Relaxed structures: Fm-3m NaH(100) on Fd-3m Ge(111)

8 cells of NaH(100) on 7 of Ge(111), with [01-1] along [1-21]; the film is strained by +4.0% and +3.0% in the plane and −1.1% along its normal. The learned potential PET-MAD placed the film on the substrate, for up to three pairs of terminations. DFT then relaxed up to 6 Å on each side of the interface, with the rest of the substrate held and the rest of the film rigid, and the same atoms of each slab alone.

The interface (98 Ge, 71 H and 64 Na atoms), relaxed in r2SCAN+rVV10:
233
Lattice="0 6.9296 0 -14.0028 -3.4648 0 0 0 56" pbc="T T F"
H -11.992 -2.309 7.277
H -13.992 1.156 7.277
H -9.992 1.156 7.277
H -5.991 1.156 7.277
H -1.99 1.156 7.277
H -7.991 4.621 7.277
H -3.99 4.621 7.277
Ge -11.994 -2.308 8.819
Ge -13.994 1.157 8.819
Ge -9.993 1.157 8.819
Ge -5.992 1.157 8.819
Ge -1.992 1.157 8.819
Ge -7.993 4.622 8.819
Ge -3.992 4.622 8.819
Ge -13.995 -1.153 9.598
Ge -9.994 -1.153 9.598
Ge -5.993 -1.153 9.598
Ge -11.994 2.312 9.598
Ge -7.994 2.312 9.598
Ge -3.993 2.312 9.598
Ge -1.992 5.776 9.598
Ge -13.995 -1.154 12.043
Ge -9.995 -1.154 12.043
Ge -5.994 -1.154 12.043
Ge -11.995 2.311 12.043
Ge -7.994 2.311 12.043
Ge -3.993 2.31 12.043
Ge -1.993 5.775 12.043
Ge -11.995 0 12.865
Ge -7.995 0.001 12.865
Ge -3.994 0 12.865
Ge -13.996 3.465 12.865
Ge -9.995 3.465 12.865
Ge -5.994 3.465 12.865
Ge -1.994 3.465 12.865
Ge -12.002 0 15.314
Ge -8.002 0 15.314
Ge -4.001 0 15.314
Ge 0 0 15.314
Ge -10.002 3.465 15.314
Ge -6.001 3.465 15.314
Ge -2 3.465 15.314
Ge -12.002 -2.31 16.131
Ge -10.002 1.155 16.131
Ge -6.001 1.155 16.131
Ge -2 1.155 16.131
Ge -8.002 4.62 16.131
Ge -4.001 4.62 16.131
Ge 0 4.62 16.131
Ge -12.002 -2.31 18.581
Ge -10.002 1.155 18.581
Ge -6.001 1.155 18.581
Ge -2 1.155 18.581
Ge -8.002 4.62 18.581
Ge -4.001 4.62 18.581
Ge 0 4.62 18.581
Ge -10.002 -1.155 19.397
Ge -6.001 -1.155 19.397
Ge -12.002 2.31 19.397
Ge -8.002 2.31 19.397
Ge -4.001 2.31 19.397
Ge 0 2.31 19.397
Ge -2 5.775 19.397
Ge -10.002 -1.155 21.847
Ge -6.001 -1.155 21.847
Ge -12.002 2.31 21.847
Ge -8.002 2.31 21.847
Ge -4.001 2.31 21.847
Ge 0 2.31 21.847
Ge -2 5.775 21.847
Ge -12.002 0 22.664
Ge -8.002 0 22.664
Ge -4.001 0 22.664
Ge 0 0 22.664
Ge -10.002 3.465 22.664
Ge -6.001 3.465 22.664
Ge -2 3.465 22.664
Ge -12 0.019 25.108
Ge -8.006 0.011 25.12
Ge -4.018 0.002 25.113
Ge -9.986 3.466 25.113
Ge -5.998 3.476 25.121
Ge -2.004 3.484 25.108
Ge 0 6.922 25.099
Ge -12.002 -2.302 25.883
Ge -6.014 1.168 25.945
Ge -2.005 1.163 25.882
Ge -7.993 4.633 25.944
Ge -0.002 4.623 25.944
Ge -10.006 1.165 25.954
Ge -4.001 4.631 25.955
Ge -11.993 -2.382 28.315
Ge -2.01 1.082 28.315
Ge -6.101 1.121 28.405
Ge -10.009 1.276 28.41
Ge -7.903 4.587 28.405
Ge -3.993 4.741 28.411
Ge 0.001 4.759 28.391
Ge -9.986 -1.137 28.993
Ge -4.02 2.327 28.993
Ge -0.002 2.344 28.972
Ge -5.992 -1.129 29.408
Ge -8.016 2.336 29.408
Ge -12.01 2.363 29.415
Ge -1.996 5.829 29.415
H -10.113 -1.247 30.595
H -3.894 2.216 30.595
H -0.003 2.212 30.583
Na -12.077 0.004 31.362
Na -1.931 3.471 31.358
Na -8.311 -0.227 31.694
Na -5.696 3.242 31.688
Na -5.36 -0.631 32.306
Na -12.219 2.67 32.321
Na -8.642 2.831 32.308
Na -1.779 6.137 32.32
H -10.376 1.186 32.427
H 0 4.619 32.391
H -3.627 4.655 32.426
H -6.747 1.262 32.492
H -7.258 4.727 32.492
H -1.724 -0.345 34.522
H -12.277 3.119 34.522
Na 0 4.577 34.631
H -12.248 -0.551 34.704
H -5.152 -0.456 34.677
Na -10.411 1.146 34.661
Na -6.944 1.245 34.7
H -1.754 2.914 34.705
H -8.85 3.008 34.678
Na -3.59 4.612 34.659
Na -7.057 4.71 34.699
Na -10.457 -2.149 34.793
H -8.761 -0.502 34.788
Na -3.544 1.316 34.793
Na 0.001 1.313 34.772
H -5.241 2.963 34.788
H -10.502 -2.217 37.067
Na -12.252 -0.484 37.067
Na -8.751 -0.484 37.067
Na -5.251 -0.484 37.067
H -10.502 1.248 37.067
H -7.001 1.248 37.067
H -3.5 1.248 37.067
H 0.001 1.248 37.067
Na -12.252 2.98 37.067
Na -8.751 2.98 37.067
Na -5.251 2.98 37.067
Na -1.75 2.98 37.067
H -7.001 4.713 37.067
H -3.5 4.713 37.067
H 0.001 4.713 37.067
Na -1.75 6.445 37.067
Na -10.502 -2.217 39.421
H -12.252 -0.484 39.421
H -8.751 -0.484 39.421
H -5.251 -0.484 39.421
Na -10.502 1.248 39.421
Na -7.001 1.248 39.421
Na -3.5 1.248 39.421
Na 0.001 1.248 39.421
H -12.252 2.98 39.421
H -8.751 2.98 39.421
H -5.251 2.98 39.421
H -1.75 2.98 39.421
Na -7.001 4.713 39.421
Na -3.5 4.713 39.421
Na 0.001 4.713 39.421
H -1.75 6.445 39.421
H -10.502 -2.217 41.774
Na -12.252 -0.484 41.774
Na -8.751 -0.484 41.774
Na -5.251 -0.484 41.774
H -10.502 1.248 41.774
H -7.001 1.248 41.774
H -3.5 1.248 41.774
H 0.001 1.248 41.774
Na -12.252 2.98 41.774
Na -8.751 2.98 41.774
Na -5.251 2.98 41.774
Na -1.75 2.98 41.774
H -7.001 4.713 41.774
H -3.5 4.713 41.774
H 0.001 4.713 41.774
Na -1.75 6.445 41.774
Na -10.502 -2.217 44.128
H -12.252 -0.484 44.128
H -8.751 -0.484 44.128
H -5.251 -0.484 44.128
Na -10.502 1.248 44.128
Na -7.001 1.248 44.128
Na -3.5 1.248 44.128
Na 0.001 1.248 44.128
H -12.252 2.98 44.128
H -8.751 2.98 44.128
H -5.251 2.98 44.128
H -1.75 2.98 44.128
Na -7.001 4.713 44.128
Na -3.5 4.713 44.128
Na 0.001 4.713 44.128
H -1.75 6.445 44.128
H -10.503 -2.212 46.473
Na -12.241 -0.477 46.478
Na -8.74 -0.477 46.478
Na -5.24 -0.477 46.478
H -10.503 1.253 46.473
H -7.002 1.253 46.473
H -3.501 1.253 46.473
H 0 1.253 46.473
Na -12.241 2.988 46.478
Na -8.74 2.988 46.478
Na -5.24 2.988 46.478
Na -1.739 2.988 46.478
H -7.002 4.718 46.473
H -3.501 4.718 46.473
H 0 4.718 46.473
Na -1.739 6.453 46.478
Na -14 -2.216 48.819
Na -10.499 -2.216 48.819
H -12.254 -0.48 48.843
H -8.753 -0.48 48.843
H -5.252 -0.48 48.843
Na -14 1.248 48.819
Na -10.499 1.248 48.819
Na -6.998 1.248 48.819
Na -3.498 1.248 48.819
H -12.254 2.985 48.843
H -8.753 2.985 48.843
H -5.252 2.985 48.843
H -1.752 2.985 48.843
Na -6.998 4.713 48.819
Na -3.498 4.713 48.819
H -1.752 6.449 48.843

The strained slab of Fm-3m NaH(100) alone (64 H and 64 Na atoms), relaxed in r2SCAN+rVV10:
128
Lattice="0 6.9296 0 -14.0028 -3.4648 0 0 0 30.24" pbc="T T F"
H -10.505 -2.196 6.882
Na -12.256 -0.474 6.9
Na -8.752 -0.465 6.899
Na -5.245 -0.481 6.902
H -10.506 1.269 6.878
H -7.002 1.266 6.879
H -3.5 1.274 6.883
H -0.001 1.278 6.883
Na -12.245 2.994 6.899
Na -8.74 2.995 6.897
Na -5.245 2.986 6.896
Na -1.749 3.006 6.899
H -7.005 4.731 6.881
H -3.506 4.741 6.881
H -0.009 4.741 6.882
Na -1.745 6.472 6.898
Na -10.503 -2.2 9.247
H -12.256 -0.462 9.247
H -8.754 -0.458 9.248
H -5.251 -0.461 9.248
Na -14 1.266 9.245
Na -10.499 1.263 9.246
Na -6.998 1.263 9.245
Na -3.497 1.265 9.245
Na -0.003 1.262 9.247
H -12.257 3.002 9.246
H -8.753 3.003 9.248
H -5.252 3.003 9.244
H -1.753 3.004 9.246
Na -6.997 4.725 9.245
Na -3.503 4.732 9.247
H -1.754 6.469 9.246
H -14.001 -2.201 11.586
H -10.5 -2.201 11.586
Na -12.251 -0.469 11.586
Na -8.75 -0.469 11.586
Na -5.249 -0.469 11.586
H -14.001 1.264 11.586
H -10.5 1.264 11.586
H -7 1.264 11.586
H -3.499 1.264 11.586
Na -12.251 2.996 11.586
Na -8.75 2.996 11.586
Na -5.249 2.996 11.586
Na -1.749 2.996 11.586
H -7 4.728 11.586
H -3.499 4.728 11.586
Na -1.749 6.461 11.586
Na -14.001 -2.201 13.939
Na -10.5 -2.201 13.939
H -12.251 -0.469 13.939
H -8.75 -0.469 13.939
H -5.249 -0.469 13.939
Na -14.001 1.264 13.939
Na -10.5 1.264 13.939
Na -7 1.264 13.939
Na -3.499 1.264 13.939
H -12.251 2.996 13.939
H -8.75 2.996 13.939
H -5.249 2.996 13.939
H -1.749 2.996 13.939
Na -7 4.728 13.939
Na -3.499 4.728 13.939
H -1.749 6.461 13.939
H -14.001 -2.201 16.293
H -10.5 -2.201 16.293
Na -12.251 -0.469 16.293
Na -8.75 -0.469 16.293
Na -5.249 -0.469 16.293
H -14.001 1.264 16.293
H -10.5 1.264 16.293
H -7 1.264 16.293
H -3.499 1.264 16.293
Na -12.251 2.996 16.293
Na -8.75 2.996 16.293
Na -5.249 2.996 16.293
Na -1.749 2.996 16.293
H -7 4.728 16.293
H -3.499 4.728 16.293
Na -1.749 6.461 16.293
Na -14.001 -2.201 18.646
Na -10.5 -2.201 18.646
H -12.251 -0.469 18.646
H -8.75 -0.469 18.646
H -5.249 -0.469 18.646
Na -14.001 1.264 18.646
Na -10.5 1.264 18.646
Na -7 1.264 18.646
Na -3.499 1.264 18.646
H -12.251 2.996 18.646
H -8.75 2.996 18.646
H -5.249 2.996 18.646
H -1.749 2.996 18.646
Na -7 4.728 18.646
Na -3.499 4.728 18.646
H -1.749 6.461 18.646
H -10.501 -2.196 20.992
Na -12.24 -0.461 20.996
Na -8.739 -0.461 20.996
Na -5.239 -0.461 20.996
H -10.501 1.269 20.992
H -7.001 1.269 20.992
H -3.5 1.269 20.992
H 0.001 1.269 20.992
Na -12.24 3.003 20.996
Na -8.739 3.003 20.996
Na -5.239 3.003 20.996
Na -1.738 3.003 20.996
H -7.001 4.734 20.992
H -3.5 4.734 20.992
H 0.001 4.734 20.992
Na -1.738 6.468 20.996
Na -13.999 -2.201 23.338
Na -10.498 -2.201 23.338
Na -13.999 1.264 23.338
Na -10.498 1.264 23.338
Na -6.997 1.264 23.338
Na -3.497 1.264 23.338
Na -6.997 4.729 23.338
Na -3.497 4.729 23.338
H -12.253 -0.465 23.362
H -8.752 -0.465 23.362
H -5.251 -0.464 23.362
H -12.253 3 23.362
H -8.752 3 23.362
H -5.251 3 23.362
H -1.75 3 23.362
H -1.75 6.465 23.362
